Relaxed structures: P63/mmc Re(10-10) on C2/m Al2O3(100)

4 cells of Re(10-10) on 3 of Al2O3(100), with [1-210] along [001]; the film is strained by +2.0% and −2.1% in the plane and +0.3% along its normal. The learned potential PET-MAD placed the film on the substrate, for up to three pairs of terminations. DFT then relaxed up to 6 Å on each side of the interface, with the rest of the substrate held and the rest of the film rigid, and the same atoms of each slab alone.

The interface (Al48O72Re40), relaxed in r2SCAN+rVV10:
160
Lattice="0 5.6097 0 -8.7086 0 0 0 0 48" pbc="T T F"
O -7.257 1.139 7.376
O -4.354 1.139 7.376
O -1.451 1.139 7.376
O -7.258 4.311 7.401
O -4.355 4.311 7.401
O -1.452 4.311 7.401
Al -5.805 5.534 7.635
Al -2.902 5.534 7.635
Al 0 5.534 7.635
Al -7.256 2.719 8.215
Al -4.354 2.719 8.215
Al -1.451 2.719 8.215
O -5.805 2.703 9.23
O -2.902 2.703 9.23
O 0.001 2.703 9.23
O -5.805 5.559 9.454
O -2.902 5.559 9.454
O 0.001 5.559 9.454
Al -7.256 5.522 10.421
Al -4.354 5.522 10.421
Al -1.451 5.522 10.421
Al -5.805 2.798 11.112
Al -2.902 2.798 11.112
Al 0.001 2.798 11.112
O -7.256 3.965 11.204
O -4.354 3.965 11.204
O -1.451 3.965 11.204
O -7.256 1.454 11.31
O -4.353 1.454 11.31
O -1.451 1.454 11.31
O -5.806 2.636 13.058
O -2.903 2.636 13.058
O 0 2.636 13.058
O -5.806 0.106 13.186
O -2.903 0.106 13.186
O 0 0.106 13.186
Al -7.257 1.284 13.228
Al -4.354 1.284 13.228
Al -1.451 1.284 13.228
Al -5.806 4.162 13.996
Al -2.903 4.162 13.996
Al 0 4.162 13.996
O -7.257 4.113 14.977
O -4.354 4.113 14.977
O -1.451 4.113 14.977
O -7.257 1.406 15.086
O -4.354 1.406 15.086
O -1.451 1.406 15.086
Al -5.806 1.357 16.068
Al -2.903 1.357 16.068
Al 0 1.357 16.068
Al -7.257 4.235 16.836
Al -4.354 4.235 16.836
Al -1.451 4.235 16.836
O -5.806 5.413 16.878
O -2.903 5.413 16.878
O 0 5.413 16.878
O -5.806 2.883 17.006
O -2.903 2.883 17.006
O 0 2.883 17.006
O -7.257 4.061 18.759
O -4.354 4.061 18.759
O -1.451 4.061 18.759
O -7.257 1.531 18.887
O -4.354 1.531 18.887
O -1.451 1.531 18.887
Al -5.806 2.709 18.929
Al -2.903 2.709 18.929
Al 0 2.709 18.929
Al -7.257 5.587 19.697
Al -4.354 5.587 19.697
Al -1.451 5.587 19.697
O -5.806 5.538 20.679
O -2.903 5.538 20.679
O 0 5.538 20.679
O -5.806 2.831 20.788
O -2.903 2.831 20.788
O 0 2.831 20.788
Al -7.257 2.782 21.77
Al -4.354 2.782 21.77
Al -1.451 2.782 21.77
Al -5.806 0.05 22.538
Al -2.903 0.05 22.538
Al 0 0.05 22.538
O -7.257 1.228 22.58
O -4.354 1.228 22.58
O -1.451 1.228 22.58
O -7.257 4.308 22.708
O -4.354 4.308 22.708
O -1.451 4.308 22.708
O -5.793 5.482 24.462
O -2.903 5.493 24.483
O -0.015 5.482 24.462
O -2.903 2.95 24.608
O -5.793 2.956 24.575
O -0.014 2.956 24.575
Al -7.258 4.123 24.628
Al -4.352 4.133 24.638
Al -1.455 4.133 24.638
Al -5.782 1.405 25.383
Al -2.903 1.404 25.446
Al -0.026 1.405 25.384
O -7.258 1.372 26.306
O -4.36 1.375 26.424
O -1.447 1.374 26.426
O -7.258 4.233 26.474
O -4.356 4.234 26.514
O -1.45 4.235 26.515
Al -8.692 4.213 27.485
Al -5.822 4.213 27.484
Al -2.903 4.21 27.485
Al -7.256 1.402 28.119
O -8.653 0.147 28.34
O -5.861 0.147 28.337
Al -4.412 1.4 28.325
Al -1.395 1.4 28.33
O -8.657 2.654 28.308
O -5.857 2.654 28.304
O -2.904 0.141 28.376
O -2.904 2.661 28.357
Re -7.27 2.815 30.524
Re -7.269 5.599 30.517
Re -2.913 2.824 30.582
Re -2.913 5.589 30.584
Re -5.073 1.404 31.341
Re -0.755 1.404 31.342
Re -5.1 4.208 31.346
Re -0.728 4.208 31.346
Re -7.268 1.401 32.826
Re -2.914 1.403 32.905
Re -7.268 4.208 32.858
Re -2.915 4.207 32.916
Re -5.089 2.806 33.657
Re -0.739 2.806 33.657
Re -5.088 5.609 33.657
Re -0.74 5.609 33.658
Re -7.268 0.001 35.267
Re -2.914 0.001 35.275
Re -7.268 2.804 35.267
Re -2.914 2.804 35.275
Re -5.091 1.403 36.043
Re -0.737 1.403 36.043
Re -5.091 4.208 36.043
Re -0.737 4.208 36.043
Re -7.27 1.402 37.654
Re -2.915 1.402 37.654
Re -7.27 4.207 37.654
Re -2.915 4.207 37.654
Re -5.091 0 38.465
Re -0.737 0 38.465
Re -5.091 2.805 38.465
Re -0.737 2.805 38.465
Re -7.267 0.003 40.051
Re -2.913 0.003 40.051
Re -7.267 2.808 40.051
Re -2.913 2.808 40.051
Re -5.093 1.399 40.692
Re -0.739 1.399 40.692
Re -5.093 4.204 40.692
Re -0.739 4.204 40.692

The strained slab of P63/mmc Re(10-10) alone (Re40), relaxed in r2SCAN+rVV10:
40
Lattice="0 5.6097 0 -8.7086 0 0 0 0 24" pbc="T T F"
Re -7.268 2.797 6.984
Re -2.914 2.797 6.984
Re -7.268 5.602 6.984
Re -2.914 5.602 6.984
Re -5.091 1.396 7.615
Re -0.737 1.396 7.615
Re -5.091 4.201 7.615
Re -0.737 4.201 7.615
Re -7.268 1.396 9.242
Re -2.914 1.396 9.242
Re -7.268 4.201 9.242
Re -2.914 4.201 9.242
Re -5.091 2.799 9.982
Re -0.737 2.799 9.982
Re -5.091 5.603 9.982
Re -0.737 5.603 9.982
Re -7.269 2.798 11.621
Re -2.914 2.798 11.621
Re -7.269 5.603 11.621
Re -2.914 5.603 11.621
Re -5.091 1.396 12.383
Re -0.737 1.396 12.383
Re -5.091 4.201 12.383
Re -0.737 4.201 12.383
Re -7.27 1.395 13.995
Re -2.915 1.395 13.995
Re -7.27 4.2 13.995
Re -2.915 4.2 13.995
Re -5.091 2.798 14.806
Re -0.737 2.798 14.806
Re -5.091 5.603 14.806
Re -0.737 5.603 14.806
Re -7.267 2.801 16.392
Re -2.913 2.801 16.392
Re -7.267 5.606 16.392
Re -2.913 5.606 16.392
Re -5.093 1.392 17.032
Re -0.739 1.392 17.032
Re -5.093 4.197 17.032
Re -0.739 4.197 17.032
